Relaxed structures from a DFT study of S at the coincidence interface of Cu(111) with bcc Ta(110)

They can include metastable forms and reference structures, such as a clean host or a free molecule. Learned potentials proposed many of the starting structures, and made any amorphous part.

A slab (Cu98STa40), relaxed in r2SCAN with the first 24 atoms held:
139
Lattice="7.5846 4.379 0 -2.5282 8.7579 0 0 0 34.55" pbc="T T F"
Ta 2.571 2.145 13.294
Ta 0.338 3.872 13.345
Ta 3.619 4.77 13.299
Ta 6.896 5.652 13.312
Ta 4.634 7.392 13.348
Ta -0.975 8.268 13.334
Ta 3.338 11.817 13.331
Ta 1.357 6.507 13.406
Ta 2.33 9.189 13.396
Ta 5.619 10.016 13.38
Cu 1.108 2.26 15.534
Cu 3.913 2.434 15.518
Cu 2.27 4.449 15.52
Cu 5.094 4.63 15.534
Cu 7.554 4.444 15.601
Cu 3.554 6.615 15.607
Cu 6.22 6.824 15.617
Cu 0.084 9.008 15.596
Cu -1.296 6.775 15.698
Cu 4.904 8.844 15.705
Cu 3.815 10.988 15.722
Cu -0.196 4.642 15.753
Cu 1.112 6.769 15.916
Cu 2.482 8.844 15.901
Ta 0.951 1.711 6.494
Ta 4.236 2.575 6.498
Ta 1.959 4.341 6.499
Ta 5.244 5.205 6.495
Ta -0.32 6.085 6.51
Ta 2.972 6.966 6.51
Ta 6.254 7.837 6.503
Ta 0.694 8.709 6.508
Ta 3.988 9.589 6.511
Ta 5 12.216 6.503
Ta 2.593 2.144 8.711
Ta 0.312 3.9 8.726
Ta 3.602 4.774 8.713
Ta 6.89 5.649 8.712
Ta 1.326 6.525 8.745
Ta 4.612 7.402 8.735
Ta -0.944 8.272 8.733
Ta 2.341 9.149 8.743
Ta 5.627 10.026 8.745
Ta 3.355 11.776 8.722
Ta 0.956 1.706 11.03
Ta 4.232 2.578 11.037
Ta 1.963 4.342 11.04
Ta 5.241 5.212 11.034
Ta -0.312 6.077 11.095
Ta 2.966 6.973 11.077
Ta 6.252 7.835 11.065
Ta 0.701 8.705 11.076
Ta 3.981 9.597 11.086
Ta 5.002 12.216 11.055
Cu 3.726 3.845 17.625
Cu -0.076 1.616 17.686
Cu 2.477 1.671 17.657
Cu 1.169 3.8 17.705
Cu 6.256 3.813 17.701
Cu 4.983 6.001 17.687
Cu -1.31 8.219 17.737
Cu 2.443 5.966 17.791
Cu 3.728 8.141 17.84
Cu 6.231 8.174 17.796
Cu 2.457 10.407 17.788
Cu 5.001 10.359 17.796
Cu -0.106 5.996 17.875
Cu 1.171 8.217 17.881
Cu 1.207 0.915 19.779
Cu -0.061 3.081 19.809
Cu 2.472 3.104 19.761
Cu 4.986 3.109 19.794
Cu 3.735 5.276 19.798
Cu 6.261 5.282 19.779
Cu 1.181 9.681 19.844
Cu 3.709 9.652 19.847
Cu 4.983 11.852 19.806
Cu -1.353 5.26 19.877
Cu 1.19 5.262 19.853
Cu 4.988 7.444 19.851
Cu -0.092 7.469 19.877
Cu 2.447 7.451 19.873
Cu 1.203 2.368 21.864
Cu 3.723 2.379 21.874
Cu -0.076 4.542 21.907
Cu 2.465 4.552 21.877
Cu 4.994 4.562 21.867
Cu 7.52 4.561 21.86
Cu -1.349 6.741 21.911
Cu 1.182 6.736 21.918
Cu 3.718 6.737 21.906
Cu 6.257 6.738 21.884
Cu -0.079 8.937 21.9
Cu 2.446 8.933 21.905
Cu 4.974 8.922 21.912
Cu 3.716 11.127 21.88
Cu -0.07 1.631 23.946
Cu 2.46 1.638 23.945
Cu 1.199 3.818 23.946
Cu 3.726 3.824 23.944
Cu 6.249 3.827 23.938
Cu -0.077 6.001 23.968
Cu 2.454 6.004 23.958
Cu 4.985 6.008 23.952
Cu -1.344 8.205 23.958
Cu 1.187 8.202 23.972
Cu 3.71 8.198 23.97
Cu 6.245 8.191 23.968
Cu 2.451 10.395 23.953
Cu 4.972 10.389 23.958
Cu 1.201 0.917 26.002
Cu -0.061 3.099 26.004
Cu 2.469 3.102 26.02
Cu 4.977 3.101 26.019
Cu -1.353 5.283 26.005
Cu 1.2 5.273 26.033
Cu 3.72 5.274 26.025
Cu 6.236 5.28 26.025
Cu -0.087 7.467 26.001
Cu 2.449 7.455 26.017
Cu 4.977 7.464 26.017
Cu 1.188 9.677 26.032
Cu 3.705 9.666 26.017
Cu 4.969 11.857 26.01
Cu -0.046 0.184 28.038
Cu 1.176 2.362 28.044
Cu -0.111 4.569 28.042
Cu 1.16 6.76 28.047
Cu 6.262 6.772 28.041
Cu -0.086 8.909 28.042
Cu 2.457 8.905 28.049
Cu 3.721 2.282 28.122
Cu 2.378 4.598 28.12
Cu 5.056 4.597 28.115
Cu -1.351 6.744 28.053
Cu 3.718 6.763 28.055
Cu 4.973 8.934 28.058
Cu 3.736 11.111 28.05
S 3.717 3.833 29.696

A slab (Cu98STa40), relaxed in r2SCAN with the first 24 atoms held:
139
Lattice="7.5846 4.379 0 -2.5282 8.7579 0 0 0 34.55" pbc="T T F"
Ta 2.571 2.145 13.294
Ta 0.338 3.872 13.345
Ta 3.619 4.77 13.299
Ta 6.896 5.652 13.312
Ta 4.634 7.392 13.348
Ta -0.975 8.268 13.334
Ta 3.338 11.817 13.331
Ta 1.357 6.507 13.406
Ta 2.33 9.189 13.396
Ta 5.619 10.016 13.38
Cu 1.108 2.26 15.534
Cu 3.913 2.434 15.518
Cu 2.27 4.449 15.52
Cu 5.094 4.63 15.534
Cu 7.554 4.444 15.601
Cu 3.554 6.615 15.607
Cu 6.22 6.824 15.617
Cu 0.084 9.008 15.596
Cu -1.296 6.775 15.698
Cu 4.904 8.844 15.705
Cu 3.815 10.988 15.722
Cu -0.196 4.642 15.753
Cu 1.112 6.769 15.916
Cu 2.482 8.844 15.901
Ta 0.952 1.711 6.495
Ta 4.236 2.575 6.499
Ta 1.96 4.341 6.499
Ta 5.246 5.205 6.496
Ta -0.32 6.085 6.511
Ta 2.972 6.965 6.511
Ta 6.254 7.837 6.504
Ta 0.694 8.708 6.509
Ta 3.989 9.588 6.512
Ta 5.001 12.216 6.502
Ta 2.593 2.144 8.712
Ta 0.313 3.9 8.725
Ta 3.602 4.774 8.713
Ta 6.891 5.649 8.712
Ta 1.326 6.524 8.745
Ta 4.612 7.402 8.735
Ta -0.944 8.272 8.732
Ta 2.341 9.149 8.744
Ta 5.627 10.026 8.745
Ta 3.355 11.775 8.722
Ta 0.956 1.706 11.03
Ta 4.232 2.579 11.037
Ta 1.962 4.342 11.04
Ta 5.241 5.212 11.033
Ta -0.312 6.075 11.095
Ta 2.967 6.973 11.078
Ta 6.252 7.835 11.065
Ta 0.701 8.704 11.076
Ta 3.981 9.597 11.087
Ta 5.002 12.217 11.054
Cu 3.727 3.843 17.627
Cu -0.076 1.615 17.685
Cu 2.478 1.669 17.659
Cu 1.17 3.798 17.704
Cu 6.257 3.814 17.701
Cu 4.982 6 17.69
Cu -1.308 8.219 17.734
Cu 2.444 5.964 17.789
Cu 3.728 8.14 17.843
Cu 6.231 8.173 17.791
Cu 2.457 10.407 17.785
Cu 5.002 10.359 17.797
Cu -0.104 5.995 17.876
Cu 1.173 8.216 17.882
Cu 1.207 0.914 19.778
Cu -0.06 3.08 19.811
Cu 2.474 3.101 19.762
Cu 4.99 3.108 19.795
Cu 1.193 5.259 19.849
Cu 3.737 5.273 19.798
Cu 6.261 5.281 19.784
Cu 1.184 9.681 19.841
Cu 3.709 9.652 19.847
Cu 4.985 11.852 19.806
Cu -1.352 5.255 19.876
Cu 2.449 7.447 19.875
Cu 4.99 7.444 19.851
Cu -0.092 7.468 19.877
Cu 1.206 2.367 21.864
Cu 3.726 2.376 21.872
Cu -0.071 4.544 21.906
Cu 2.467 4.549 21.874
Cu 4.995 4.559 21.875
Cu 7.521 4.56 21.864
Cu -1.35 6.737 21.904
Cu 1.183 6.731 21.916
Cu 3.722 6.733 21.908
Cu 6.258 6.737 21.889
Cu -0.073 8.939 21.895
Cu 2.447 8.929 21.906
Cu 4.972 8.921 21.91
Cu 3.72 11.126 21.884
Cu -0.064 1.63 23.949
Cu 2.461 1.633 23.947
Cu 3.723 3.82 23.945
Cu 6.255 3.823 23.949
Cu -1.338 8.2 23.946
Cu 2.455 10.394 23.95
Cu 1.197 3.816 23.95
Cu -0.082 6.003 23.966
Cu 2.459 5.999 23.958
Cu 4.991 6.005 23.963
Cu 1.19 8.193 23.966
Cu 3.719 8.196 23.971
Cu 6.247 8.192 23.957
Cu 4.979 10.386 23.964
Cu 1.187 0.891 26.02
Cu -0.082 3.085 26.023
Cu 2.447 3.087 26.008
Cu 4.982 3.107 26.018
Cu -1.342 5.274 26.008
Cu 1.19 5.282 26.001
Cu 3.731 5.272 26.025
Cu 6.254 5.28 26.034
Cu -0.074 7.467 26.009
Cu 2.464 7.464 26.018
Cu 4.995 7.464 26.031
Cu 1.194 9.658 25.997
Cu 3.713 9.673 26.013
Cu 4.987 11.861 26.022
Cu 3.703 2.343 28.033
Cu 2.43 4.544 28.037
Cu -0.07 4.574 28.04
Cu -1.315 6.731 28.042
Cu -0.043 8.918 28.039
Cu 4.978 8.958 28.044
Cu -0.01 0.137 28.128
Cu 1.206 2.368 28.053
Cu 4.924 4.521 28.126
Cu 1.199 6.739 28.054
Cu 3.696 6.755 28.058
Cu 6.243 6.811 28.133
Cu 2.458 8.933 28.054
Cu 3.716 11.102 28.055
S 6.253 5.274 29.725

A slab (Cu97STa40), relaxed in r2SCAN with the first 24 atoms held:
138
Lattice="7.5846 4.379 0 -2.5282 8.7579 0 0 0 34.55" pbc="T T F"
Ta 2.571 2.145 13.294
Ta 0.338 3.872 13.345
Ta 3.619 4.77 13.299
Ta 6.896 5.652 13.312
Ta 4.634 7.392 13.348
Ta -0.975 8.268 13.334
Ta 3.338 11.817 13.331
Ta 1.357 6.507 13.406
Ta 2.33 9.189 13.396
Ta 5.619 10.016 13.38
Cu 1.108 2.26 15.534
Cu 3.913 2.434 15.518
Cu 2.27 4.449 15.52
Cu 5.094 4.63 15.534
Cu 7.554 4.444 15.601
Cu 3.554 6.615 15.607
Cu 6.22 6.824 15.617
Cu 0.084 9.008 15.596
Cu -1.296 6.775 15.698
Cu 4.904 8.844 15.705
Cu 3.815 10.988 15.722
Cu -0.196 4.642 15.753
Cu 1.112 6.769 15.916
Cu 2.482 8.844 15.901
Ta 0.951 1.711 6.494
Ta 4.236 2.576 6.498
Ta 1.959 4.341 6.498
Ta 5.245 5.207 6.495
Ta -0.319 6.087 6.51
Ta 2.973 6.966 6.509
Ta 6.255 7.838 6.503
Ta 0.695 8.709 6.508
Ta 3.988 9.589 6.511
Ta 4.999 12.217 6.502
Ta 2.593 2.144 8.711
Ta 0.313 3.901 8.726
Ta 3.602 4.774 8.713
Ta 6.891 5.65 8.712
Ta 1.326 6.525 8.744
Ta 4.612 7.403 8.734
Ta -0.944 8.273 8.731
Ta 2.342 9.15 8.742
Ta 5.627 10.027 8.745
Ta 3.355 11.776 8.722
Ta 0.956 1.706 11.03
Ta 4.231 2.578 11.037
Ta 1.962 4.342 11.04
Ta 5.24 5.213 11.033
Ta -0.312 6.077 11.094
Ta 2.966 6.973 11.077
Ta 6.253 7.836 11.064
Ta 0.702 8.704 11.075
Ta 3.982 9.598 11.087
Ta 5.001 12.217 11.054
Cu 3.727 3.842 17.626
Cu -0.077 1.614 17.683
Cu 2.477 1.668 17.661
Cu 1.169 3.798 17.702
Cu 6.255 3.813 17.704
Cu 4.981 6 17.691
Cu -1.31 8.217 17.736
Cu 2.445 5.964 17.789
Cu 3.728 8.139 17.841
Cu 6.23 8.173 17.793
Cu 2.457 10.405 17.789
Cu 4.999 10.36 17.797
Cu -0.106 5.995 17.874
Cu 1.173 8.217 17.883
Cu 1.205 0.912 19.779
Cu -0.061 3.079 19.806
Cu 2.471 3.102 19.763
Cu 4.987 3.106 19.797
Cu 1.192 5.259 19.847
Cu 3.737 5.271 19.799
Cu 6.263 5.281 19.781
Cu 3.71 9.649 19.848
Cu 1.181 9.681 19.845
Cu 4.983 11.853 19.81
Cu -1.353 5.257 19.875
Cu 2.449 7.447 19.874
Cu 4.988 7.442 19.85
Cu -0.091 7.467 19.876
Cu 1.202 2.364 21.862
Cu 3.724 2.374 21.877
Cu -0.073 4.54 21.899
Cu 2.463 4.547 21.878
Cu 4.999 4.555 21.87
Cu 7.519 4.561 21.87
Cu -1.352 6.736 21.909
Cu 1.182 6.73 21.915
Cu 3.72 6.727 21.906
Cu 6.256 6.734 21.888
Cu -0.078 8.935 21.893
Cu 2.446 8.928 21.903
Cu 4.972 8.915 21.912
Cu 3.718 11.122 21.884
Cu 2.458 1.632 23.944
Cu 3.728 3.821 23.941
Cu 6.258 3.825 23.95
Cu -0.067 1.639 23.958
Cu 1.196 3.813 23.952
Cu -0.081 6.002 23.96
Cu 2.451 5.999 23.961
Cu 4.984 5.999 23.958
Cu -1.34 8.207 23.956
Cu 1.181 8.198 23.96
Cu 3.705 8.188 23.966
Cu 6.243 8.19 23.96
Cu 2.456 10.388 23.953
Cu 4.973 10.382 23.957
Cu 1.189 0.916 26.014
Cu -0.075 3.117 26.021
Cu 2.466 3.081 26.001
Cu 4.995 3.09 25.996
Cu -1.341 5.283 25.998
Cu 1.179 5.28 26.005
Cu 3.702 5.265 26.02
Cu 6.254 5.285 26.019
Cu -0.08 7.473 26.009
Cu 2.437 7.455 26.02
Cu 4.975 7.456 26.008
Cu 3.726 9.642 26.025
Cu 1.201 9.659 26.003
Cu 4.988 11.834 26.01
Cu 3.732 2.353 28.034
Cu 4.974 4.541 28.049
Cu 7.51 4.517 28.048
Cu -1.339 6.748 28.05
Cu 3.715 6.723 28.042
Cu -0.068 8.933 28.046
Cu 3.72 11.1 28.043
Cu 1.21 2.322 28.085
Cu 2.438 4.543 28.068
Cu 6.236 6.695 28.088
Cu 1.191 6.763 28.056
Cu 2.471 8.916 28.061
Cu 4.997 8.915 28.067
S -0.052 4.325 28.339
